Relaxed structures from a DFT study of interstitial O at the coincidence interface of RuAl(110) with N-terminated TiN(111)

They can include metastable forms and reference structures, such as a clean host or a free molecule. Learned potentials proposed many of the starting structures, and made any amorphous part.

A periodic cell (Al78N84ORu78Ti63), relaxed in r2SCAN with the first 68 atoms held:
304
Lattice="-2.9827 8.4365 0 -17.8964 -4.2182 0 0.0428 -0.6317 20.9972" pbc="T T T"
Ti -6.276 -0.769 17.341
Ti -1.321 0.802 17.264
Ti -15.205 1.019 17.34
Ti -4.257 1.421 17.283
Ti -18.213 1.636 17.342
Ti -11.225 5.445 17.327
Ti -3.301 6.458 17.33
Ti -16.229 -4.036 17.393
Ti -11.24 -2.417 17.398
Ti -17.233 -1.185 17.447
Ti -9.238 -0.168 17.371
Ti -12.188 0.432 17.402
Ti -7.21 2.055 17.411
Ti -16.2 3.789 17.416
Ti -5.223 4.242 17.444
Ti -8.235 4.855 17.353
Ti -6.272 7.06 17.384
Ti -14.247 -1.791 17.511
Ti -10.185 2.658 17.452
Ti -13.209 3.204 17.458
Ti -2.273 3.633 17.485
N -17.883 -4.485 18.329
N -19.894 1.172 18.316
N -3.921 3.05 18.325
N -17.866 3.3 18.32
N -6.909 3.782 18.322
N -18.877 -1.853 18.401
N -2.942 0.342 18.428
N -14.887 2.618 18.404
N -9.933 4.431 18.433
N -4.916 5.973 18.383
N -15.898 -2.361 18.492
N -10.828 -0.698 18.526
N -16.986 0.495 18.493
N -5.899 0.877 18.505
N -8.864 1.602 18.53
N -11.845 2.06 18.506
N -12.892 4.904 18.521
N -12.853 -2.908 18.565
N -7.933 -1.406 18.616
N -13.88 -0.031 18.613
N -7.905 6.545 18.618
Ru -12.301 -0.96 19.931
Ru -15.267 -0.964 19.99
Ru -9.402 -0.799 20.03
Ru -6.415 -0.804 19.986
Al -1.974 1.276 20.005
Ru -18.279 -0.886 20.083
Ru -3.489 -0.833 20.1
Al -13.861 1.266 20.127
Ru -9.4 3.31 20.069
Ru -12.399 3.364 20.076
Al -10.833 5.459 20.068
Al -16.813 -3.007 20.161
Al -10.811 -3.02 20.215
Al -19.839 1.221 20.199
Al -16.813 1.253 20.227
Al -10.934 1.277 20.153
Al -7.927 1.266 20.227
Al -4.974 1.277 20.187
Ru -18.278 3.332 20.22
Ru -3.528 3.348 20.229
Ru -15.349 3.351 20.187
Ru -6.46 3.392 20.171
Al -7.901 5.463 20.235
Al -4.966 5.511 20.235
Ru -3.383 7.598 20.181
Al -13.825 -3.034 20.267
Ru -18.413 -2.368 1.162
Ru -15.415 -2.37 1.212
Ru -12.383 -2.346 1.224
Al -16.878 -0.264 1.239
Al -13.914 -0.269 1.235
Ru -15.367 1.824 1.175
Ru -12.413 1.822 1.154
Ru -9.447 1.825 1.204
Ru -18.373 1.854 1.201
Ru -6.459 1.853 1.215
Ru -3.456 1.883 1.175
Al -13.864 3.961 1.241
Al -10.918 3.954 1.203
Ru -12.383 6.1 1.18
Ru -9.461 6.087 1.152
Ru -6.477 6.081 1.242
Ru -3.48 6.071 1.208
Al -10.927 -0.255 1.259
Al -7.916 -0.25 1.273
Al -2.028 -0.251 1.255
Al -4.963 -0.242 1.263
Al -19.903 3.958 1.3
Al -16.865 3.961 1.311
Al -7.977 3.96 1.273
Al -4.989 3.972 1.344
Al -1.934 3.973 1.26
Al -16.923 -2.378 3.315
Al -13.914 -2.38 3.32
Al -10.893 -2.38 3.329
Ru -18.382 -0.268 3.344
Ru -15.41 -0.269 3.328
Ru -12.424 -0.27 3.324
Ru -9.425 -0.274 3.347
Ru -6.437 -0.266 3.335
Ru -3.475 -0.263 3.348
Al -19.874 1.848 3.332
Al -16.888 1.845 3.317
Al -13.905 1.84 3.307
Al -10.931 1.833 3.325
Al -7.942 1.837 3.342
Al -4.936 1.849 3.327
Al -1.989 1.845 3.322
Ru -15.381 3.947 3.339
Ru -12.403 3.946 3.314
Ru -9.447 3.939 3.326
Al -10.916 6.057 3.325
Al -7.965 6.053 3.32
Al -4.962 6.057 3.34
Ru -3.492 8.174 3.348
Ru -6.464 3.944 3.374
Ru -18.388 3.954 3.356
Ru -3.454 3.95 3.363
Ru -18.407 -2.387 5.444
Ru -15.418 -2.392 5.413
Ru -12.422 -2.401 5.403
Al -13.925 -0.287 5.441
Al -10.967 -0.288 5.419
Al -7.873 -0.284 5.437
Ru -18.385 1.83 5.448
Ru -15.409 1.829 5.434
Ru -12.441 1.829 5.417
Ru -9.424 1.8 5.439
Ru -6.414 1.833 5.446
Al -19.89 3.941 5.445
Al -16.881 3.935 5.45
Al -13.902 3.935 5.449
Al -10.929 3.923 5.446
Ru -12.403 6.048 5.448
Ru -9.419 6.037 5.433
Ru -6.457 6.045 5.436
Ru -3.469 6.05 5.447
Al -16.908 -0.281 5.465
Al -4.954 -0.28 5.464
Al -2 -0.281 5.455
Ru -3.468 1.837 5.473
Al -7.949 3.926 5.453
Al -4.939 3.945 5.468
Al -1.98 3.943 5.475
Al -16.926 -2.397 7.483
Al -13.914 -2.396 7.452
Al -10.975 -2.418 7.469
Ru -9.413 -0.312 7.458
Al -19.868 1.83 7.543
Al -16.919 1.821 7.54
Al -13.96 1.812 7.523
Al -10.956 1.815 7.45
Al -7.844 1.828 7.48
Al -10.844 6.003 7.501
Al -7.965 6.023 7.522
Al -4.95 6.037 7.532
Ru -18.418 -0.263 7.625
Ru -15.424 -0.285 7.579
Ru -12.434 -0.292 7.567
Ru -6.408 -0.309 7.637
Ru -3.484 -0.318 7.608
Ru -0.519 -0.314 7.564
Al -4.941 1.831 7.575
Al -2.006 1.82 7.558
Ru -18.383 3.93 7.557
Ru -15.391 3.916 7.598
Ru -12.432 3.915 7.601
Ru -9.423 3.908 7.572
Ru -6.421 3.967 7.586
Ru -3.456 3.961 7.636
O -9.429 -0.411 9.474
Ru -9.341 1.754 9.493
Al -19.908 3.965 9.516
Ru -12.452 5.877 9.528
Ru -12.531 -2.478 9.579
Ru -18.375 -2.437 9.625
Ru -15.456 -2.396 9.576
Al -16.925 -0.328 9.57
Al -13.95 -0.269 9.604
Al -2.043 -0.265 9.59
Ru -12.359 1.834 9.578
Al -16.965 3.922 9.6
Al -7.925 3.854 9.559
Al -4.883 3.889 9.631
Al -11.184 -0.376 9.702
Al -7.677 -0.31 9.697
Al -4.925 -0.309 9.72
Ru -15.496 1.83 9.717
Ru -6.394 1.848 9.695
Ru -3.429 1.805 9.721
Al -10.816 3.831 9.659
Al -1.961 3.881 9.694
Ru -18.482 1.898 9.812
Al -13.939 3.873 9.792
Ru -6.437 5.933 9.77
Ru -9.425 5.963 9.833
Ru -3.536 6.106 9.852
N -0.016 -0.288 11.212
N -1.978 5.241 11.186
N -7.885 6.623 11.183
N -7.812 -1.318 11.333
N -2.959 0.296 11.276
N -16.751 0.509 11.274
N -4.001 3.137 11.288
N -17.855 3.344 11.299
N -6.97 3.628 11.258
N -9.959 4.374 11.341
N -5.006 5.925 11.27
N -18.86 -1.607 11.373
N -5.925 0.79 11.385
N -14.861 2.85 11.383
N -12.895 4.898 11.354
N -12.873 -2.938 11.478
N -15.88 -2.295 11.469
N -10.94 -0.72 11.533
N -13.849 -0.167 11.491
N -8.952 1.479 11.483
N -11.912 2.179 11.474
Ti -13.566 1.594 12.312
Ti -2.639 2.005 12.338
Ti -16.506 2.188 12.341
Ti -5.662 2.561 12.349
Ti -19.503 2.792 12.294
Ti -14.537 -3.405 12.392
Ti -17.546 -2.789 12.381
Ti -9.559 -1.838 12.368
Ti -10.614 1.002 12.398
Ti -8.641 3.168 12.354
Ti -3.652 4.781 12.396
Ti -6.597 5.389 12.439
Ti -4.608 7.632 12.408
Ti -12.563 -1.247 12.488
Ti -15.532 -0.634 12.461
Ti -4.624 -0.225 12.478
Ti -18.546 -0.02 12.451
Ti -7.617 0.371 12.47
Ti -11.579 3.811 12.526
Ti -14.519 4.432 12.524
Ti -9.571 5.999 12.491
N -1.313 0.858 13.638
N -18.194 1.672 13.625
N -2.295 3.666 13.645
N -5.274 4.239 13.639
N -3.288 6.464 13.606
N -16.225 -4.004 13.662
N -14.218 -1.799 13.748
N -17.201 -1.162 13.688
N -6.264 -0.773 13.715
N -9.249 -0.17 13.727
N -15.208 1.059 13.695
N -4.282 1.454 13.661
N -7.26 2.042 13.693
N -10.235 2.648 13.73
N -13.217 3.242 13.744
N -16.207 3.846 13.729
N -8.24 4.843 13.666
N -11.232 5.485 13.708
N -6.273 7.046 13.65
N -11.218 -2.373 13.761
N -12.233 0.447 13.758
Ti -17.867 -4.534 14.817
Ti -2.964 0.271 14.842
Ti -15.883 -2.297 14.93
Ti -18.877 -1.703 14.865
Ti -7.907 -1.309 14.925
Ti -10.86 -0.716 14.938
Ti -13.877 -0.12 14.944
Ti -16.876 0.505 14.896
Ti -5.934 0.893 14.908
Ti -19.866 1.128 14.856
Ti -8.908 1.522 14.939
Ti -14.866 2.707 14.924
Ti -3.939 3.12 14.855
Ti -17.861 3.3 14.859
Ti -6.923 3.723 14.876
Ti -9.888 4.334 14.923
Ti -4.971 5.935 14.867
Ti -7.926 6.542 14.905
Ti -12.9 -2.9 14.982
Ti -11.914 2.111 14.954
Ti -12.879 4.955 14.957
N -1.64 -0.847 16.048
N -14.538 -3.43 16.127
N -17.539 -2.845 16.061
N -4.613 -0.251 16.109
N -18.538 -0.053 16.098
N -2.629 1.985 16.053
N -16.544 2.17 16.104
N -5.6 2.588 16.086
N -19.53 2.798 16.051
N -8.577 3.194 16.125
N -11.558 3.772 16.143
N -3.618 4.783 16.058
N -6.588 5.403 16.085
N -9.561 6.007 16.117
N -9.567 -1.825 16.159
N -12.559 -1.247 16.193
N -15.552 -0.671 16.166
N -7.59 0.38 16.151
N -10.564 0.983 16.162
N -13.552 1.553 16.152
N -14.532 4.367 16.156

A periodic cell (Al78N84ORu78Ti63), relaxed in r2SCAN with the first 68 atoms held:
304
Lattice="-2.9827 8.4365 0 -17.8964 -4.2182 0 0.0428 -0.6317 20.9972" pbc="T T T"
Ti -6.276 -0.769 17.341
Ti -1.321 0.802 17.264
Ti -15.205 1.019 17.34
Ti -4.257 1.421 17.283
Ti -18.213 1.636 17.342
Ti -11.225 5.445 17.327
Ti -3.301 6.458 17.33
Ti -16.229 -4.036 17.393
Ti -11.24 -2.417 17.398
Ti -17.233 -1.185 17.447
Ti -9.238 -0.168 17.371
Ti -12.188 0.432 17.402
Ti -7.21 2.055 17.411
Ti -16.2 3.789 17.416
Ti -5.223 4.242 17.444
Ti -8.235 4.855 17.353
Ti -6.272 7.06 17.384
Ti -14.247 -1.791 17.511
Ti -10.185 2.658 17.452
Ti -13.209 3.204 17.458
Ti -2.273 3.633 17.485
N -17.883 -4.485 18.329
N -19.894 1.172 18.316
N -3.921 3.05 18.325
N -17.866 3.3 18.32
N -6.909 3.782 18.322
N -18.877 -1.853 18.401
N -2.942 0.342 18.428
N -14.887 2.618 18.404
N -9.933 4.431 18.433
N -4.916 5.973 18.383
N -15.898 -2.361 18.492
N -10.828 -0.698 18.526
N -16.986 0.495 18.493
N -5.899 0.877 18.505
N -8.864 1.602 18.53
N -11.845 2.06 18.506
N -12.892 4.904 18.521
N -12.853 -2.908 18.565
N -7.933 -1.406 18.616
N -13.88 -0.031 18.613
N -7.905 6.545 18.618
Ru -12.301 -0.96 19.931
Ru -15.267 -0.964 19.99
Ru -9.402 -0.799 20.03
Ru -6.415 -0.804 19.986
Al -1.974 1.276 20.005
Ru -18.279 -0.886 20.083
Ru -3.489 -0.833 20.1
Al -13.861 1.266 20.127
Ru -9.4 3.31 20.069
Ru -12.399 3.364 20.076
Al -10.833 5.459 20.068
Al -16.813 -3.007 20.161
Al -10.811 -3.02 20.215
Al -19.839 1.221 20.199
Al -16.813 1.253 20.227
Al -10.934 1.277 20.153
Al -7.927 1.266 20.227
Al -4.974 1.277 20.187
Ru -18.278 3.332 20.22
Ru -3.528 3.348 20.229
Ru -15.349 3.351 20.187
Ru -6.46 3.392 20.171
Al -7.901 5.463 20.235
Al -4.966 5.511 20.235
Ru -3.383 7.598 20.181
Al -13.825 -3.034 20.267
Ru -18.417 -2.365 1.161
Ru -15.415 -2.368 1.215
Ru -12.385 -2.346 1.227
Al -16.88 -0.263 1.24
Al -13.912 -0.27 1.243
Ru -15.368 1.823 1.175
Ru -12.415 1.823 1.151
Ru -9.448 1.823 1.201
Ru -18.377 1.856 1.2
Ru -6.461 1.854 1.215
Ru -3.461 1.885 1.177
Al -13.866 3.961 1.24
Al -10.92 3.956 1.203
Ru -12.386 6.103 1.183
Ru -9.464 6.087 1.153
Ru -6.482 6.085 1.243
Ru -3.485 6.073 1.206
Al -10.933 -0.256 1.261
Al -7.915 -0.25 1.274
Al -4.971 -0.239 1.268
Al -2.034 -0.248 1.254
Al -19.908 3.961 1.301
Al -16.867 3.963 1.313
Al -7.98 3.963 1.272
Al -4.994 3.976 1.342
Al -1.939 3.975 1.26
Al -16.931 -2.372 3.314
Al -13.904 -2.376 3.34
Al -10.906 -2.377 3.338
Ru -18.391 -0.262 3.344
Ru -15.415 -0.267 3.331
Ru -12.419 -0.271 3.341
Ru -6.451 -0.262 3.35
Al -13.909 1.839 3.305
Al -10.929 1.837 3.304
Al -7.937 1.844 3.329
Al -19.887 1.855 3.327
Al -16.897 1.851 3.311
Al -4.952 1.854 3.333
Al -2 1.852 3.322
Ru -15.382 3.95 3.338
Ru -12.406 3.947 3.308
Ru -9.451 3.951 3.325
Al -10.921 6.061 3.326
Al -7.974 6.063 3.326
Al -4.973 6.064 3.338
Ru -3.504 8.181 3.347
Ru -9.427 -0.272 3.355
Ru -3.486 -0.255 3.351
Ru -18.396 3.963 3.355
Ru -6.472 3.953 3.371
Ru -3.466 3.955 3.363
Ru -18.422 -2.377 5.44
Ru -15.432 -2.38 5.415
Al -13.922 -0.303 5.44
Al -10.925 -0.286 5.448
Ru -18.406 1.835 5.437
Ru -15.428 1.834 5.426
Ru -12.416 1.829 5.393
Ru -9.414 1.834 5.404
Al -19.906 3.949 5.441
Al -16.895 3.945 5.436
Al -13.893 3.928 5.441
Al -10.939 3.94 5.449
Ru -12.412 6.043 5.444
Ru -9.441 6.054 5.443
Ru -6.469 6.06 5.437
Ru -3.487 6.056 5.446
Ru -12.406 -2.404 5.45
Al -16.92 -0.274 5.467
Al -7.923 -0.276 5.467
Al -4.975 -0.269 5.469
Al -2.016 -0.268 5.457
Ru -6.441 1.84 5.459
Ru -3.491 1.845 5.474
Al -7.955 3.947 5.453
Al -2.001 3.948 5.471
Al -4.961 3.952 5.467
Al -13.916 1.682 7.358
Al -10.88 1.805 7.403
Al -16.95 -2.393 7.482
Al -13.934 -2.378 7.46
Al -19.89 1.845 7.541
Al -16.958 1.814 7.519
Al -7.907 1.833 7.511
Ru -18.395 3.947 7.541
Al -10.918 6.036 7.527
Al -7.98 6.045 7.522
Al -4.969 6.048 7.533
Al -10.882 -2.398 7.551
Ru -18.448 -0.26 7.612
Ru -15.452 -0.274 7.609
Ru -12.407 -0.291 7.596
Ru -9.413 -0.294 7.558
Ru -6.43 -0.289 7.64
Ru -3.511 -0.305 7.611
Ru -0.535 -0.303 7.559
Al -4.974 1.842 7.586
Al -2.034 1.827 7.552
Ru -15.442 3.948 7.567
Ru -12.389 3.92 7.601
Ru -9.436 3.94 7.572
Ru -6.449 3.973 7.585
Ru -3.485 3.969 7.634
O -14.064 2.74 8.851
Al -19.93 3.984 9.511
Ru -18.411 -2.423 9.619
Ru -15.481 -2.381 9.576
Ru -12.524 -2.443 9.557
Al -16.985 -0.353 9.58
Al -10.891 -0.37 9.591
Al -13.923 -0.3 9.601
Al -7.939 -0.292 9.561
Al -2.069 -0.257 9.579
Ru -12.167 1.825 9.562
Ru -9.377 1.769 9.611
Al -10.836 3.925 9.63
Al -7.924 3.899 9.563
Al -4.918 3.895 9.634
Al -17.014 3.974 9.618
Ru -9.381 -2.447 9.687
Al -5.011 -0.283 9.723
Ru -3.452 1.809 9.721
Ru -6.441 1.863 9.722
Al -2 3.896 9.677
Ru -15.677 1.793 9.813
Ru -18.524 1.909 9.791
Ru -9.418 5.991 9.815
Ru -6.45 5.963 9.769
Ru -3.555 6.122 9.854
Al -13.984 4.096 10.055
N -7.932 -1.343 11.19
N -0.012 -0.295 11.224
N -1.982 5.248 11.175
N -7.904 6.618 11.18
N -2.948 0.299 11.277
N -16.721 0.537 11.254
N -3.996 3.143 11.286
N -17.857 3.345 11.305
N -6.97 3.615 11.261
N -9.931 4.339 11.312
N -5.017 5.922 11.273
N -18.852 -1.606 11.382
N -5.91 0.777 11.367
N -14.824 2.845 11.395
N -12.889 4.886 11.438
N -12.815 -2.966 11.481
N -15.873 -2.288 11.476
N -10.899 -0.756 11.457
N -13.841 -0.152 11.474
N -8.924 1.441 11.474
N -11.92 2.183 11.476
Ti -10.613 0.983 12.343
Ti -2.635 2.004 12.334
Ti -5.653 2.555 12.346
Ti -19.493 2.805 12.302
Ti -14.518 -3.39 12.367
Ti -17.542 -2.786 12.379
Ti -9.559 -1.84 12.432
Ti -12.533 -1.243 12.445
Ti -18.547 -0.007 12.439
Ti -7.602 0.359 12.444
Ti -13.555 1.585 12.356
Ti -16.496 2.2 12.383
Ti -8.62 3.158 12.391
Ti -3.641 4.783 12.389
Ti -6.595 5.38 12.435
Ti -4.601 7.632 12.4
Ti -15.52 -0.633 12.469
Ti -4.617 -0.231 12.467
Ti -11.572 3.792 12.533
Ti -9.562 5.983 12.465
Ti -14.536 4.417 12.653
N -1.311 0.857 13.636
N -18.191 1.673 13.63
N -2.294 3.67 13.642
N -5.274 4.235 13.636
N -3.288 6.464 13.606
N -6.273 7.043 13.645
N -16.219 -3.999 13.661
N -14.204 -1.797 13.738
N -17.198 -1.157 13.68
N -6.271 -0.788 13.69
N -9.24 -0.177 13.725
N -12.218 0.434 13.745
N -15.2 1.056 13.702
N -4.28 1.449 13.654
N -7.255 2.029 13.682
N -10.227 2.631 13.724
N -16.208 3.846 13.739
N -8.245 4.841 13.656
N -11.218 5.472 13.71
N -11.215 -2.365 13.775
N -13.197 3.227 13.769
Ti -17.87 -4.536 14.819
Ti -2.965 0.27 14.841
Ti -15.886 -2.302 14.928
Ti -18.874 -1.699 14.86
Ti -7.897 -1.315 14.918
Ti -10.865 -0.721 14.934
Ti -13.873 -0.125 14.94
Ti -16.87 0.502 14.897
Ti -5.941 0.884 14.889
Ti -19.863 1.13 14.855
Ti -8.905 1.502 14.931
Ti -11.896 2.107 14.945
Ti -3.94 3.116 14.855
Ti -17.856 3.308 14.861
Ti -6.925 3.714 14.873
Ti -9.884 4.333 14.917
Ti -4.974 5.934 14.866
Ti -7.933 6.536 14.891
Ti -12.903 -2.893 14.989
Ti -14.855 2.693 14.952
Ti -12.863 4.944 14.975
N -1.64 -0.848 16.047
N -14.54 -3.426 16.131
N -17.537 -2.844 16.058
N -4.613 -0.254 16.105
N -18.537 -0.053 16.097
N -7.588 0.375 16.148
N -2.629 1.984 16.051
N -16.545 2.168 16.109
N -5.599 2.585 16.081
N -19.53 2.799 16.051
N -8.577 3.186 16.12
N -11.551 3.765 16.149
N -3.617 4.782 16.056
N -6.59 5.399 16.081
N -9.56 6.005 16.115
N -9.564 -1.823 16.161
N -12.556 -1.244 16.195
N -15.549 -0.672 16.164
N -10.559 0.98 16.163
N -13.541 1.545 16.155
N -14.53 4.366 16.166

A periodic cell (Al78N84ORu78Ti63), relaxed in r2SCAN with the first 68 atoms held:
304
Lattice="-2.9827 8.4365 0 -17.8964 -4.2182 0 0.0428 -0.6317 20.9972" pbc="T T T"
Ti -6.276 -0.769 17.341
Ti -1.321 0.802 17.264
Ti -15.205 1.019 17.34
Ti -4.257 1.421 17.283
Ti -18.213 1.636 17.342
Ti -11.225 5.445 17.327
Ti -3.301 6.458 17.33
Ti -16.229 -4.036 17.393
Ti -11.24 -2.417 17.398
Ti -17.233 -1.185 17.447
Ti -9.238 -0.168 17.371
Ti -12.188 0.432 17.402
Ti -7.21 2.055 17.411
Ti -16.2 3.789 17.416
Ti -5.223 4.242 17.444
Ti -8.235 4.855 17.353
Ti -6.272 7.06 17.384
Ti -14.247 -1.791 17.511
Ti -10.185 2.658 17.452
Ti -13.209 3.204 17.458
Ti -2.273 3.633 17.485
N -17.883 -4.485 18.329
N -19.894 1.172 18.316
N -3.921 3.05 18.325
N -17.866 3.3 18.32
N -6.909 3.782 18.322
N -18.877 -1.853 18.401
N -2.942 0.342 18.428
N -14.887 2.618 18.404
N -9.933 4.431 18.433
N -4.916 5.973 18.383
N -15.898 -2.361 18.492
N -10.828 -0.698 18.526
N -16.986 0.495 18.493
N -5.899 0.877 18.505
N -8.864 1.602 18.53
N -11.845 2.06 18.506
N -12.892 4.904 18.521
N -12.853 -2.908 18.565
N -7.933 -1.406 18.616
N -13.88 -0.031 18.613
N -7.905 6.545 18.618
Ru -12.301 -0.96 19.931
Ru -15.267 -0.964 19.99
Ru -9.402 -0.799 20.03
Ru -6.415 -0.804 19.986
Al -1.974 1.276 20.005
Ru -18.279 -0.886 20.083
Ru -3.489 -0.833 20.1
Al -13.861 1.266 20.127
Ru -9.4 3.31 20.069
Ru -12.399 3.364 20.076
Al -10.833 5.459 20.068
Al -16.813 -3.007 20.161
Al -10.811 -3.02 20.215
Al -19.839 1.221 20.199
Al -16.813 1.253 20.227
Al -10.934 1.277 20.153
Al -7.927 1.266 20.227
Al -4.974 1.277 20.187
Ru -18.278 3.332 20.22
Ru -3.528 3.348 20.229
Ru -15.349 3.351 20.187
Ru -6.46 3.392 20.171
Al -7.901 5.463 20.235
Al -4.966 5.511 20.235
Ru -3.383 7.598 20.181
Al -13.825 -3.034 20.267
Ru -18.404 -2.337 1.162
Ru -15.406 -2.343 1.216
Ru -12.382 -2.321 1.225
Al -16.866 -0.237 1.242
Al -13.904 -0.244 1.242
Al -10.938 -0.228 1.246
Al -2.013 -0.222 1.24
Ru -18.367 1.881 1.203
Ru -15.36 1.85 1.18
Ru -12.412 1.852 1.157
Ru -9.449 1.854 1.204
Ru -6.459 1.888 1.217
Ru -3.451 1.912 1.171
Al -13.861 3.989 1.244
Al -10.919 3.984 1.203
Ru -12.384 6.13 1.178
Ru -9.459 6.113 1.151
Ru -6.476 6.11 1.24
Ru -3.472 6.097 1.206
Al -7.913 -0.221 1.264
Al -4.963 -0.212 1.257
Al -19.896 3.988 1.302
Al -16.86 3.988 1.315
Al -7.98 3.989 1.27
Al -4.986 4.005 1.34
Al -1.926 4.002 1.261
Al -16.903 -2.324 3.321
Al -13.889 -2.327 3.337
Al -10.897 -2.331 3.327
Ru -18.366 -0.209 3.344
Ru -15.391 -0.218 3.335
Ru -12.406 -0.218 3.339
Ru -9.442 -0.214 3.326
Ru -6.443 -0.21 3.321
Ru -3.45 -0.199 3.317
Ru -0.494 -0.203 3.347
Al -19.862 1.905 3.334
Al -16.874 1.897 3.321
Al -13.892 1.889 3.32
Al -10.929 1.897 3.323
Al -7.939 1.893 3.336
Al -4.941 1.903 3.326
Al -1.973 1.907 3.313
Ru -15.372 3.999 3.347
Ru -12.399 3.998 3.317
Ru -9.444 4.011 3.33
Al -10.919 6.118 3.323
Al -7.962 6.119 3.325
Al -4.949 6.114 3.328
Ru -18.371 4.011 3.364
Ru -6.464 3.997 3.369
Ru -3.446 4.009 3.355
Ru -18.389 -2.3 5.433
Ru -15.381 -2.31 5.427
Ru -12.384 -2.315 5.445
Ru -9.432 -2.327 5.433
Al -7.978 -0.192 5.375
Al -4.895 -0.189 5.369
Al -1.994 -0.184 5.45
Ru -15.395 1.908 5.44
Ru -12.409 1.907 5.427
Ru -9.417 1.929 5.426
Al -4.924 4.044 5.449
Ru -6.435 6.131 5.414
Ru -3.456 6.15 5.446
Al -16.883 -0.199 5.462
Al -13.895 -0.203 5.454
Al -10.902 -0.198 5.453
Ru -18.365 1.922 5.452
Ru -6.428 1.927 5.47
Ru -3.462 1.938 5.451
Al -19.863 4.033 5.455
Al -16.854 4.025 5.473
Al -13.894 4.005 5.464
Al -10.928 4.021 5.459
Al -7.957 4.042 5.452
Al -1.965 4.041 5.463
Ru -9.436 6.157 5.455
Ru -6.404 -0.057 7.346
Al -16.895 -2.289 7.469
Al -13.855 -2.294 7.508
Al -10.859 -2.307 7.548
Al -16.896 1.937 7.548
Al -13.935 1.901 7.516
Al -10.876 1.903 7.468
Al -1.997 1.942 7.518
Al -19.858 1.959 7.548
Al -7.936 1.974 7.545
Ru -6.415 4.069 7.547
Al -10.949 6.094 7.509
Al -7.925 6.127 7.485
Al -4.948 6.162 7.524
Ru -15.392 -0.191 7.587
Ru -12.383 -0.195 7.575
Ru -9.351 -0.206 7.556
Ru -3.514 -0.202 7.591
Ru -0.505 -0.189 7.558
Ru -18.392 -0.147 7.597
Al -4.889 1.993 7.578
Ru -18.353 4.046 7.587
Ru -15.363 4.031 7.631
Ru -12.43 3.985 7.604
Ru -9.422 4.052 7.601
Ru -3.45 4.1 7.618
O -6.317 -0.738 9.277
Al -10.856 -0.24 9.547
Al -2.023 -0.125 9.549
Al -19.914 4.094 9.533
Ru -18.386 -2.269 9.593
Ru -15.459 -2.286 9.579
Ru -12.418 -2.322 9.641
Al -16.909 -0.178 9.567
Al -13.888 -0.198 9.589
Al -7.982 -0.165 9.638
Ru -12.326 1.88 9.574
Ru -9.37 1.878 9.648
Al -10.915 3.921 9.601
Al -7.852 3.977 9.569
Al -4.88 4.02 9.638
Al -1.962 4.048 9.623
Ru -9.326 -2.349 9.725
Ru -15.415 1.942 9.684
Ru -6.372 2.023 9.673
Ru -3.39 1.957 9.681
Al -16.901 4.065 9.663
Ru -18.458 2.024 9.78
Al -13.849 3.986 9.773
Ru -6.448 6.071 9.751
Al -4.775 -0.104 9.915
Ru -3.55 6.251 9.874
Ru -9.453 5.87 9.998
N -7.983 -1.366 11.225
N -0.015 -0.344 11.237
N -3.044 0.308 11.216
N -19.839 1.022 11.187
N -7.887 6.568 11.247
N -3.996 3.146 11.297
N -17.837 3.349 11.312
N -6.988 3.569 11.308
N -9.966 4.233 11.312
N -5.02 5.863 11.267
N -18.856 -1.665 11.408
N -10.947 -0.793 11.383
N -16.776 0.457 11.35
N -5.92 0.799 11.38
N -14.872 2.82 11.411
N -12.9 4.844 11.364
N -12.881 -2.992 11.461
N -15.876 -2.337 11.48
N -13.859 -0.197 11.477
N -8.911 1.368 11.479
N -11.933 2.113 11.487
Ti -13.584 1.553 12.32
Ti -2.637 1.996 12.338
Ti -16.517 2.156 12.349
Ti -19.492 2.761 12.283
Ti -14.527 -3.43 12.417
Ti -17.539 -2.82 12.376
Ti -9.582 -1.879 12.432
Ti -10.618 0.935 12.35
Ti -5.649 2.538 12.36
Ti -8.625 3.112 12.396
Ti -3.655 4.763 12.395
Ti -6.611 5.354 12.409
Ti -4.603 7.595 12.383
Ti -12.547 -1.268 12.465
Ti -15.53 -0.665 12.455
Ti -4.636 -0.262 12.535
Ti -18.524 -0.05 12.455
Ti -7.593 0.32 12.472
Ti -11.591 3.752 12.507
Ti -14.534 4.381 12.543
Ti -9.575 5.935 12.505
N -1.326 0.823 13.631
N -18.199 1.65 13.634
N -2.299 3.648 13.65
N -5.276 4.22 13.65
N -3.291 6.447 13.602
N -6.274 7.021 13.647
N -16.226 -4.027 13.675
N -14.213 -1.817 13.749
N -17.203 -1.196 13.697
N -6.286 -0.817 13.703
N -9.26 -0.207 13.726
N -12.227 0.408 13.742
N -15.207 1.031 13.705
N -4.29 1.433 13.672
N -7.261 2.001 13.7
N -10.24 2.602 13.72
N -13.219 3.212 13.748
N -16.206 3.825 13.739
N -8.253 4.814 13.667
N -11.236 5.439 13.705
N -11.231 -2.39 13.752
Ti -17.871 -4.549 14.81
Ti -2.968 0.26 14.847
Ti -15.887 -2.315 14.937
Ti -18.884 -1.722 14.868
Ti -7.911 -1.335 14.918
Ti -10.872 -0.735 14.932
Ti -13.878 -0.143 14.94
Ti -16.875 0.482 14.9
Ti -5.957 0.869 14.906
Ti -19.872 1.109 14.858
Ti -8.925 1.479 14.942
Ti -11.909 2.078 14.943
Ti -14.868 2.687 14.933
Ti -3.944 3.098 14.864
Ti -17.858 3.283 14.87
Ti -6.93 3.697 14.88
Ti -9.907 4.306 14.921
Ti -4.987 5.924 14.864
Ti -7.938 6.517 14.901
Ti -12.891 -2.913 14.983
Ti -12.878 4.929 14.954
N -1.643 -0.857 16.047
N -14.537 -3.441 16.13
N -17.538 -2.856 16.062
N -4.613 -0.266 16.11
N -18.541 -0.065 16.099
N -2.63 1.973 16.056
N -16.544 2.157 16.108
N -5.606 2.575 16.087
N -19.533 2.787 16.05
N -8.583 3.176 16.121
N -11.562 3.754 16.145
N -3.621 4.774 16.058
N -6.592 5.388 16.086
N -9.569 5.99 16.117
N -9.572 -1.839 16.158
N -12.559 -1.255 16.193
N -15.549 -0.681 16.168
N -7.594 0.362 16.153
N -10.569 0.969 16.163
N -13.552 1.538 16.151
N -14.532 4.354 16.16
